Relaxed structures: Pm-3m RuAl(100) on Pnma PbCl2(001)

15 cells of RuAl(100) on 4 of PbCl2(001), with [010] along [010]; the film is strained by +1.6% and +1.2% in the plane and −1.1% along its normal. The learned potential PET-MAD placed the film on the substrate, for up to three pairs of terminations. DFT then relaxed up to 6 Å on each side of the interface, with the rest of the substrate held and the rest of the film rigid, and the same atoms of each slab alone.

The interface (60 Al, 64 Cl, 32 Pb and 60 Ru atoms), relaxed in r2SCAN+rVV10:
216
Lattice="9.048 0 0 0 15.1339 0 0 0 43.2" pbc="T T F"
Cl 3.391 7.47 7.277
Cl 7.915 7.47 7.277
Cl 3.391 15.037 7.277
Cl 7.915 15.037 7.277
Cl 1.132 2.604 7.931
Cl 5.656 2.604 7.931
Cl 1.132 10.171 7.931
Cl 5.656 10.171 7.931
Pb 1.129 5.754 8.033
Pb 5.653 5.754 8.033
Pb 1.129 13.321 8.033
Pb 5.653 13.321 8.033
Pb 3.393 1.765 9.465
Pb 7.917 1.765 9.465
Cl 3.39 4.725 9.469
Cl 7.914 4.725 9.469
Pb 3.393 9.331 9.465
Pb 7.917 9.331 9.465
Cl 3.39 12.292 9.469
Cl 7.914 12.292 9.469
Cl 1.132 7.31 10.255
Cl 5.656 7.31 10.255
Cl 1.132 14.877 10.255
Cl 5.656 14.877 10.255
Cl 1.133 3.644 11.867
Cl 5.656 3.644 11.867
Cl 1.133 11.211 11.867
Cl 5.656 11.211 11.867
Pb 3.393 5.584 12.447
Pb 7.917 5.584 12.447
Pb 3.393 13.151 12.447
Pb 7.917 13.151 12.447
Cl 3.393 1.077 12.644
Cl 7.917 1.077 12.644
Cl 3.393 8.643 12.644
Cl 7.917 8.643 12.644
Cl 1.131 6.49 14.002
Cl 5.655 6.49 14.002
Cl 1.131 14.057 14.002
Cl 5.655 14.057 14.002
Pb 1.131 1.983 14.2
Pb 5.655 1.983 14.2
Pb 1.131 9.55 14.2
Pb 5.655 9.55 14.2
Cl 3.393 3.947 14.792
Cl 7.917 3.947 14.792
Cl 3.393 11.514 14.792
Cl 7.917 11.514 14.792
Cl 3.393 0.163 16.381
Cl 7.917 0.163 16.381
Cl 3.393 7.73 16.381
Cl 7.917 7.73 16.381
Pb 1.131 5.766 16.974
Pb 5.655 5.766 16.974
Pb 1.131 13.333 16.974
Pb 5.655 13.333 16.974
Cl 1.131 2.707 17.171
Cl 5.655 2.707 17.171
Cl 1.131 10.274 17.171
Cl 5.655 10.274 17.171
Cl 3.393 4.86 18.529
Cl 7.917 4.86 18.529
Cl 3.393 12.427 18.529
Cl 7.917 12.427 18.529
Pb 3.393 1.801 18.727
Pb 7.917 1.801 18.727
Pb 3.393 9.368 18.727
Pb 7.917 9.368 18.727
Cl 1.173 7.418 19.33
Cl 5.647 7.407 19.308
Cl 1.118 14.965 19.289
Cl 5.652 14.975 19.29
Cl 1.243 4.001 21.124
Cl 5.755 11.699 21.15
Cl 5.425 4.035 21.186
Pb 3.306 5.803 21.19
Cl 1.11 11.745 21.258
Pb 7.843 5.76 21.436
Pb 3.382 13.303 21.353
Pb 7.986 13.747 21.429
Cl 3.327 1.011 21.649
Cl 7.912 1.366 21.562
Cl 3.522 8.878 21.61
Cl 8.007 8.935 21.576
Pb 5.745 9.567 23.225
Cl 0.575 6.589 23.42
Cl 6.132 6.851 23.42
Cl 0.688 14.36 23.745
Cl 6.136 14.356 23.739
Cl 7.827 3.962 23.845
Pb 1.563 9.123 23.872
Pb 4.987 2.368 24.044
Cl 3.486 11.759 24
Pb 1.719 2.43 24.059
Cl 3.424 5.596 24.12
Cl 7.916 11.591 24.414
Ru 6.371 13.009 25.737
Ru 0.402 0.732 25.769
Ru 6.348 0.723 25.77
Ru 0.274 4.047 25.771
Ru 3.373 3.98 25.846
Ru 6.408 4.011 25.79
Ru 0.286 7.034 25.806
Ru 6.455 7.104 25.788
Ru 3.357 7.297 25.794
Ru 3.502 9.868 25.802
Ru 0.391 13.029 25.751
Ru 3.374 13.343 25.815
Ru 3.351 0.737 25.923
Ru 6.383 10.098 25.912
Ru 0.152 10.173 25.875
Al 7.89 2.371 27.102
Al 4.942 2.435 27.208
Al 1.773 2.46 27.203
Al 1.793 5.546 27.203
Al 4.945 5.566 27.2
Al 1.877 11.582 27.199
Al 7.871 5.548 27.28
Al 4.983 8.491 27.323
Al 7.897 8.511 27.297
Al 1.739 8.553 27.265
Al 4.86 11.643 27.258
Al 7.893 14.477 27.268
Al 7.869 11.655 27.403
Al 1.765 14.517 27.369
Al 4.964 14.524 27.364
Ru 3.364 4 28.623
Ru 3.352 7.005 28.64
Ru 3.362 10.058 28.645
Ru 0.324 0.971 28.687
Ru 3.359 0.965 28.661
Ru 6.407 0.965 28.691
Ru 0.325 3.971 28.662
Ru 6.393 3.968 28.663
Ru 0.349 7.013 28.729
Ru 6.39 7.01 28.748
Ru 0.352 10.062 28.717
Ru 6.377 10.054 28.726
Ru 3.358 13.068 28.713
Ru 0.355 13.038 28.767
Ru 6.378 13.053 28.781
Al 1.865 2.486 30.151
Al 4.86 2.482 30.152
Al 7.887 2.479 30.178
Al 1.861 5.481 30.158
Al 4.861 5.482 30.158
Al 7.891 5.478 30.183
Al 1.875 8.531 30.167
Al 4.843 8.529 30.173
Al 7.895 8.535 30.188
Al 1.881 11.538 30.188
Al 4.846 11.539 30.189
Al 7.891 11.54 30.223
Al 1.86 14.6 30.183
Al 4.86 14.606 30.185
Al 7.895 14.596 30.192
Ru 0.347 0.96 31.638
Ru 3.363 0.96 31.638
Ru 6.379 0.96 31.638
Ru 0.347 3.987 31.638
Ru 3.363 3.987 31.638
Ru 6.379 3.987 31.638
Ru 0.347 7.014 31.638
Ru 3.363 7.014 31.638
Ru 6.379 7.014 31.638
Ru 0.347 10.04 31.638
Ru 3.363 10.04 31.638
Ru 6.379 10.04 31.638
Ru 0.347 13.067 31.638
Ru 3.363 13.067 31.638
Ru 6.379 13.067 31.638
Al 1.856 2.474 33.065
Al 4.872 2.474 33.065
Al 7.888 2.474 33.065
Al 1.856 5.5 33.065
Al 4.872 5.5 33.065
Al 7.888 5.5 33.065
Al 1.856 8.527 33.065
Al 4.872 8.527 33.065
Al 7.888 8.527 33.065
Al 1.856 11.554 33.065
Al 4.872 11.554 33.065
Al 7.888 11.554 33.065
Al 1.856 14.581 33.065
Al 4.872 14.581 33.065
Al 7.888 14.581 33.065
Ru 0.347 0.959 34.627
Ru 3.363 0.959 34.627
Ru 6.379 0.959 34.627
Ru 0.347 3.985 34.627
Ru 3.363 3.985 34.627
Ru 6.379 3.985 34.627
Ru 0.347 7.012 34.627
Ru 3.363 7.012 34.627
Ru 6.379 7.012 34.627
Ru 0.347 10.039 34.627
Ru 3.363 10.039 34.627
Ru 6.379 10.039 34.627
Ru 0.347 13.066 34.627
Ru 3.363 13.066 34.627
Ru 6.379 13.066 34.627
Al 1.856 2.475 35.854
Al 4.872 2.475 35.854
Al 7.888 2.475 35.854
Al 1.856 5.502 35.854
Al 4.872 5.502 35.854
Al 7.888 5.502 35.854
Al 1.856 8.528 35.854
Al 4.872 8.528 35.854
Al 7.888 8.528 35.854
Al 1.856 11.555 35.854
Al 4.872 11.555 35.854
Al 7.888 11.555 35.854
Al 1.856 14.582 35.854
Al 4.872 14.582 35.854
Al 7.888 14.582 35.854

The strained slab of Pm-3m RuAl(100) alone (60 Al and 60 Ru atoms), relaxed in r2SCAN+rVV10:
120
Lattice="9.048 0 0 0 15.1339 0 0 0 24" pbc="T T F"
Ru 0.059 1.243 6.99
Ru 3.723 1.228 7.023
Ru 0.473 3.768 7.02
Ru 3.217 3.812 7.025
Ru 6.394 4.193 7.034
Ru 0.72 7.292 7.024
Ru 0.401 9.976 7.038
Ru 3.451 10.32 7.034
Ru 6.285 10.343 7.005
Ru 2.954 12.888 7.005
Ru 6.786 12.895 6.99
Ru 6.28 1.069 7.072
Ru 6.04 6.807 7.061
Ru 3.376 7.059 7.075
Ru 0.417 13.014 7.089
Al 8.043 5.55 8.312
Al 7.794 8.576 8.296
Al 4.906 14.483 8.34
Al 4.847 8.668 8.439
Al 7.9 14.657 8.433
Al 1.833 14.766 8.351
Al 1.861 2.446 8.537
Al 7.796 2.604 8.519
Al 4.955 2.665 8.548
Al 4.697 5.401 8.487
Al 1.881 5.482 8.459
Al 2.015 8.697 8.5
Al 7.982 11.471 8.539
Al 4.888 11.662 8.506
Al 1.787 11.464 8.587
Ru 6.357 7.015 9.746
Ru 3.43 0.987 9.822
Ru 0.381 7.102 9.782
Ru 3.321 13.131 9.814
Ru 6.432 13.108 9.845
Ru 0.315 1.011 9.87
Ru 6.356 0.985 9.864
Ru 0.355 4.032 9.888
Ru 6.41 4.124 9.916
Ru 3.376 7.062 9.88
Ru 0.337 9.996 9.936
Ru 6.385 10.072 9.889
Ru 0.37 13.139 9.862
Ru 3.329 3.998 9.954
Ru 3.409 10.12 9.956
Al 7.927 5.596 11.344
Al 7.857 8.519 11.347
Al 1.871 14.646 11.345
Al 4.875 14.595 11.345
Al 1.851 2.48 11.375
Al 4.897 2.512 11.372
Al 7.878 2.517 11.366
Al 1.841 5.575 11.359
Al 4.869 5.568 11.376
Al 1.879 8.549 11.382
Al 4.903 8.54 11.357
Al 1.847 11.616 11.377
Al 4.897 11.641 11.364
Al 7.902 11.603 11.366
Al 7.891 14.624 11.366
Ru 0.355 1.005 12.809
Ru 3.371 1.005 12.809
Ru 6.387 1.005 12.809
Ru 0.355 4.032 12.809
Ru 3.371 4.032 12.809
Ru 6.387 4.032 12.809
Ru 0.355 7.059 12.809
Ru 3.371 7.059 12.809
Ru 6.387 7.059 12.809
Ru 0.355 10.085 12.809
Ru 3.371 10.085 12.809
Ru 6.387 10.085 12.809
Ru 0.355 13.112 12.809
Ru 3.371 13.112 12.809
Ru 6.387 13.112 12.809
Al 1.864 2.519 14.236
Al 4.88 2.519 14.236
Al 7.896 2.519 14.236
Al 1.864 5.545 14.236
Al 4.88 5.545 14.236
Al 7.896 5.545 14.236
Al 1.864 8.572 14.236
Al 4.88 8.572 14.236
Al 7.896 8.572 14.236
Al 1.864 11.599 14.236
Al 4.88 11.599 14.236
Al 7.896 11.599 14.236
Al 1.864 14.626 14.236
Al 4.88 14.626 14.236
Al 7.896 14.626 14.236
Ru 0.355 1.004 15.798
Ru 3.371 1.004 15.798
Ru 6.387 1.004 15.798
Ru 0.355 4.03 15.798
Ru 3.371 4.03 15.798
Ru 6.387 4.03 15.798
Ru 0.355 7.057 15.798
Ru 3.371 7.057 15.798
Ru 6.387 7.057 15.798
Ru 0.355 10.084 15.798
Ru 3.371 10.084 15.798
Ru 6.387 10.084 15.798
Ru 0.355 13.111 15.798
Ru 3.371 13.111 15.798
Ru 6.387 13.111 15.798
Al 1.863 2.52 17.026
Al 4.879 2.52 17.026
Al 7.895 2.52 17.026
Al 1.863 5.547 17.026
Al 4.879 5.547 17.026
Al 7.895 5.547 17.026
Al 1.863 8.573 17.026
Al 4.879 8.573 17.026
Al 7.895 8.573 17.026
Al 1.863 11.6 17.026
Al 4.879 11.6 17.026
Al 7.895 11.6 17.026
Al 1.863 14.627 17.026
Al 4.879 14.627 17.026
Al 7.895 14.627 17.026

The interface (60 Al, 64 Cl, 32 Pb and 60 Ru atoms), relaxed in r2SCAN+rVV10:
216
Lattice="9.048 0 0 0 15.1339 0 0 0 43.2" pbc="T T F"
Cl 3.391 7.47 7.134
Cl 7.915 7.47 7.134
Cl 3.391 15.037 7.134
Cl 7.915 15.037 7.134
Cl 1.132 2.604 7.788
Cl 5.656 2.604 7.788
Cl 1.132 10.171 7.788
Cl 5.656 10.171 7.788
Pb 1.129 5.754 7.889
Pb 5.653 5.754 7.889
Pb 1.129 13.321 7.889
Pb 5.653 13.321 7.889
Pb 3.393 1.765 9.322
Pb 7.917 1.765 9.322
Cl 3.39 4.725 9.325
Cl 7.914 4.725 9.325
Pb 3.393 9.331 9.322
Pb 7.917 9.331 9.322
Cl 3.39 12.292 9.325
Cl 7.914 12.292 9.325
Cl 1.132 7.31 10.111
Cl 5.656 7.31 10.111
Cl 1.132 14.877 10.111
Cl 5.656 14.877 10.111
Cl 1.133 3.644 11.724
Cl 5.656 3.644 11.724
Cl 1.133 11.211 11.724
Cl 5.656 11.211 11.724
Pb 3.393 5.584 12.303
Pb 7.917 5.584 12.303
Pb 3.393 13.151 12.303
Pb 7.917 13.151 12.303
Cl 3.393 1.077 12.501
Cl 7.917 1.077 12.501
Cl 3.393 8.643 12.501
Cl 7.917 8.643 12.501
Cl 1.131 6.49 13.859
Cl 5.655 6.49 13.859
Cl 1.131 14.057 13.859
Cl 5.655 14.057 13.859
Pb 1.131 1.983 14.056
Pb 5.655 1.983 14.056
Pb 1.131 9.55 14.056
Pb 5.655 9.55 14.056
Cl 3.393 3.947 14.648
Cl 7.917 3.947 14.648
Cl 3.393 11.514 14.648
Cl 7.917 11.514 14.648
Cl 3.393 0.163 16.238
Cl 7.917 0.163 16.238
Cl 3.393 7.73 16.238
Cl 7.917 7.73 16.238
Pb 1.131 5.766 16.83
Pb 5.655 5.766 16.83
Pb 1.131 13.333 16.83
Pb 5.655 13.333 16.83
Cl 1.131 2.707 17.028
Cl 5.655 2.707 17.028
Cl 1.131 10.274 17.028
Cl 5.655 10.274 17.028
Cl 3.393 4.86 18.386
Cl 7.917 4.86 18.386
Cl 3.393 12.427 18.386
Cl 7.917 12.427 18.386
Pb 3.393 1.801 18.583
Pb 7.917 1.801 18.583
Pb 3.393 9.368 18.583
Pb 7.917 9.368 18.583
Cl 5.647 7.42 19.105
Cl 5.682 14.979 19.084
Cl 1.163 7.404 19.224
Cl 1.109 14.939 19.239
Cl 1.183 11.209 20.663
Cl 1.068 3.746 20.818
Cl 5.599 11.507 20.801
Cl 5.536 3.838 20.856
Pb 3.136 5.635 21.192
Pb 3.17 13.193 21.234
Pb 7.951 5.577 21.338
Cl 3.53 0.962 21.44
Pb 7.904 13.486 21.391
Cl 7.799 8.685 21.473
Cl 7.665 1.111 21.566
Cl 3.615 8.598 21.566
Cl 1.024 6.461 22.979
Pb 1.189 9.324 22.974
Cl 1.062 14.039 23.024
Pb 5.72 9.853 23.139
Pb 5.415 2.047 23.173
Cl 5.809 13.916 23.585
Cl 7.636 4.208 23.734
Cl 3.585 4.41 23.701
Cl 5.851 7.152 23.737
Cl 3.144 11.34 23.666
Cl 8.325 11.289 23.685
Pb 1.385 1.753 23.987
Al 2.932 4.677 26.032
Al 5.896 7.636 26.038
Al 2.929 10.842 26.041
Al 8.824 10.836 26.046
Al 5.892 13.774 26.018
Al 3.07 1.633 26.111
Al 8.742 1.659 26.137
Al 8.844 4.664 26.082
Al 2.88 7.677 26.148
Al 8.902 7.674 26.148
Al 5.921 4.681 26.224
Al 5.894 10.783 26.209
Al 2.868 13.794 26.197
Al 8.927 13.794 26.174
Al 5.904 1.673 26.265
Ru 1.379 3.168 27.245
Ru 1.362 9.282 27.203
Ru 1.373 0.2 27.346
Ru 1.373 6.17 27.347
Ru 4.384 9.223 27.315
Ru 7.395 9.216 27.334
Ru 7.383 0.117 27.43
Ru 4.378 6.193 27.39
Ru 7.415 6.201 27.406
Ru 1.361 12.253 27.366
Ru 4.389 12.294 27.406
Ru 7.394 12.302 27.412
Ru 4.414 0.114 27.452
Ru 4.404 3.197 27.455
Ru 7.397 3.191 27.509
Al 2.863 1.68 28.905
Al 8.936 1.665 28.916
Al 2.849 4.68 28.902
Al 8.952 4.69 28.916
Al 2.853 7.747 28.885
Al 5.885 7.724 28.896
Al 8.941 7.745 28.892
Al 2.88 10.724 28.876
Al 5.893 10.738 28.922
Al 8.901 10.724 28.879
Al 2.842 13.771 28.938
Al 8.945 13.78 28.936
Al 5.89 1.645 28.98
Al 5.887 4.733 28.976
Al 5.896 13.76 28.96
Ru 1.374 0.163 30.381
Ru 4.371 0.15 30.398
Ru 7.414 0.15 30.397
Ru 1.371 3.179 30.373
Ru 4.378 3.183 30.394
Ru 7.411 3.183 30.401
Ru 1.374 6.216 30.371
Ru 4.368 6.22 30.384
Ru 7.416 6.22 30.386
Ru 1.37 9.243 30.352
Ru 4.382 9.23 30.366
Ru 7.403 9.226 30.368
Ru 1.368 12.239 30.378
Ru 4.376 12.251 30.387
Ru 7.411 12.253 30.388
Al 2.878 1.667 31.819
Al 5.894 1.667 31.819
Al 8.909 1.667 31.819
Al 2.878 4.694 31.819
Al 5.894 4.694 31.819
Al 8.909 4.694 31.819
Al 2.878 7.72 31.819
Al 5.894 7.72 31.819
Al 8.909 7.72 31.819
Al 2.878 10.747 31.819
Al 5.894 10.747 31.819
Al 8.909 10.747 31.819
Al 2.878 13.774 31.819
Al 5.894 13.774 31.819
Al 8.909 13.774 31.819
Ru 1.372 0.155 33.302
Ru 4.388 0.155 33.302
Ru 7.404 0.155 33.302
Ru 1.372 3.181 33.302
Ru 4.388 3.181 33.302
Ru 7.404 3.181 33.302
Ru 1.372 6.208 33.302
Ru 4.388 6.208 33.302
Ru 7.404 6.208 33.302
Ru 1.372 9.235 33.302
Ru 4.388 9.235 33.302
Ru 7.404 9.235 33.302
Ru 1.372 12.262 33.302
Ru 4.388 12.262 33.302
Ru 7.404 12.262 33.302
Al 2.879 1.668 34.76
Al 5.895 1.668 34.76
Al 8.911 1.668 34.76
Al 2.879 4.695 34.76
Al 5.895 4.695 34.76
Al 8.911 4.695 34.76
Al 2.879 7.722 34.76
Al 5.895 7.722 34.76
Al 8.911 7.722 34.76
Al 2.879 10.748 34.76
Al 5.895 10.748 34.76
Al 8.911 10.748 34.76
Al 2.879 13.775 34.76
Al 5.895 13.775 34.76
Al 8.911 13.775 34.76
Ru 1.372 0.155 36.118
Ru 4.388 0.155 36.118
Ru 7.404 0.155 36.118
Ru 1.372 3.182 36.118
Ru 4.388 3.182 36.118
Ru 7.404 3.182 36.118
Ru 1.372 6.209 36.118
Ru 4.388 6.209 36.118
Ru 7.404 6.209 36.118
Ru 1.372 9.236 36.118
Ru 4.388 9.236 36.118
Ru 7.404 9.236 36.118
Ru 1.372 12.262 36.118
Ru 4.388 12.262 36.118
Ru 7.404 12.262 36.118

The strained slab of Pm-3m RuAl(100) alone (60 Al and 60 Ru atoms), relaxed in r2SCAN+rVV10:
120
Lattice="9.048 0 0 0 15.1339 0 0 0 23.04" pbc="T T F"
Al 2.872 1.675 6.548
Al 5.888 1.675 6.548
Al 8.903 1.675 6.548
Al 2.872 4.702 6.548
Al 5.888 4.702 6.548
Al 8.903 4.702 6.548
Al 2.872 7.729 6.548
Al 5.888 7.729 6.548
Al 8.903 7.729 6.548
Al 2.872 10.755 6.548
Al 5.888 10.755 6.548
Al 8.903 10.755 6.548
Al 2.872 13.782 6.548
Al 5.888 13.782 6.548
Al 8.903 13.782 6.548
Ru 1.363 0.162 7.753
Ru 4.38 0.162 7.753
Ru 7.396 0.162 7.753
Ru 1.363 3.188 7.753
Ru 4.38 3.188 7.753
Ru 7.396 3.188 7.753
Ru 1.363 6.215 7.753
Ru 4.38 6.215 7.753
Ru 7.396 6.215 7.753
Ru 1.363 9.242 7.753
Ru 4.38 9.242 7.753
Ru 7.396 9.242 7.753
Ru 1.363 12.269 7.753
Ru 4.38 12.269 7.753
Ru 7.396 12.269 7.753
Al 2.872 1.675 9.313
Al 5.888 1.675 9.313
Al 8.903 1.675 9.313
Al 2.872 4.702 9.313
Al 5.888 4.702 9.313
Al 8.903 4.702 9.313
Al 2.872 7.729 9.313
Al 5.888 7.729 9.313
Al 8.903 7.729 9.313
Al 2.872 10.755 9.313
Al 5.888 10.755 9.313
Al 8.903 10.755 9.313
Al 2.872 13.782 9.313
Al 5.888 13.782 9.313
Al 8.903 13.782 9.313
Ru 1.363 0.162 10.768
Ru 4.38 0.162 10.768
Ru 7.396 0.162 10.768
Ru 1.363 3.188 10.768
Ru 4.38 3.188 10.768
Ru 7.396 3.188 10.768
Ru 1.363 6.215 10.768
Ru 4.38 6.215 10.768
Ru 7.396 6.215 10.768
Ru 1.363 9.242 10.768
Ru 4.38 9.242 10.768
Ru 7.396 9.242 10.768
Ru 1.363 12.269 10.768
Ru 4.38 12.269 10.768
Ru 7.396 12.269 10.768
Al 2.871 1.675 12.209
Al 5.887 1.675 12.209
Al 8.903 1.675 12.209
Al 2.871 4.702 12.209
Al 5.887 4.702 12.209
Al 8.903 4.702 12.209
Al 2.871 7.728 12.209
Al 5.887 7.728 12.209
Al 8.903 7.728 12.209
Al 2.871 10.755 12.209
Al 5.887 10.755 12.209
Al 8.903 10.755 12.209
Al 2.871 13.782 12.209
Al 5.887 13.782 12.209
Al 8.903 13.782 12.209
Ru 1.365 0.163 13.692
Ru 4.381 0.163 13.692
Ru 7.397 0.163 13.692
Ru 1.365 3.189 13.692
Ru 4.381 3.189 13.692
Ru 7.397 3.189 13.692
Ru 1.365 6.216 13.692
Ru 4.381 6.216 13.692
Ru 7.397 6.216 13.692
Ru 1.365 9.243 13.692
Ru 4.381 9.243 13.692
Ru 7.397 9.243 13.692
Ru 1.365 12.27 13.692
Ru 4.381 12.27 13.692
Ru 7.397 12.27 13.692
Al 2.873 1.676 15.149
Al 5.889 1.676 15.149
Al 8.905 1.676 15.149
Al 2.873 4.703 15.149
Al 5.889 4.703 15.149
Al 8.905 4.703 15.149
Al 2.873 7.73 15.149
Al 5.889 7.73 15.149
Al 8.905 7.73 15.149
Al 2.873 10.756 15.149
Al 5.889 10.756 15.149
Al 8.905 10.756 15.149
Al 2.873 13.783 15.149
Al 5.889 13.783 15.149
Al 8.905 13.783 15.149
Ru 1.365 0.163 16.508
Ru 4.381 0.163 16.508
Ru 7.397 0.163 16.508
Ru 1.365 3.19 16.508
Ru 4.381 3.19 16.508
Ru 7.397 3.19 16.508
Ru 1.365 6.217 16.508
Ru 4.381 6.217 16.508
Ru 7.397 6.217 16.508
Ru 1.365 9.243 16.508
Ru 4.381 9.243 16.508
Ru 7.397 9.243 16.508
Ru 1.365 12.27 16.508
Ru 4.381 12.27 16.508
Ru 7.397 12.27 16.508
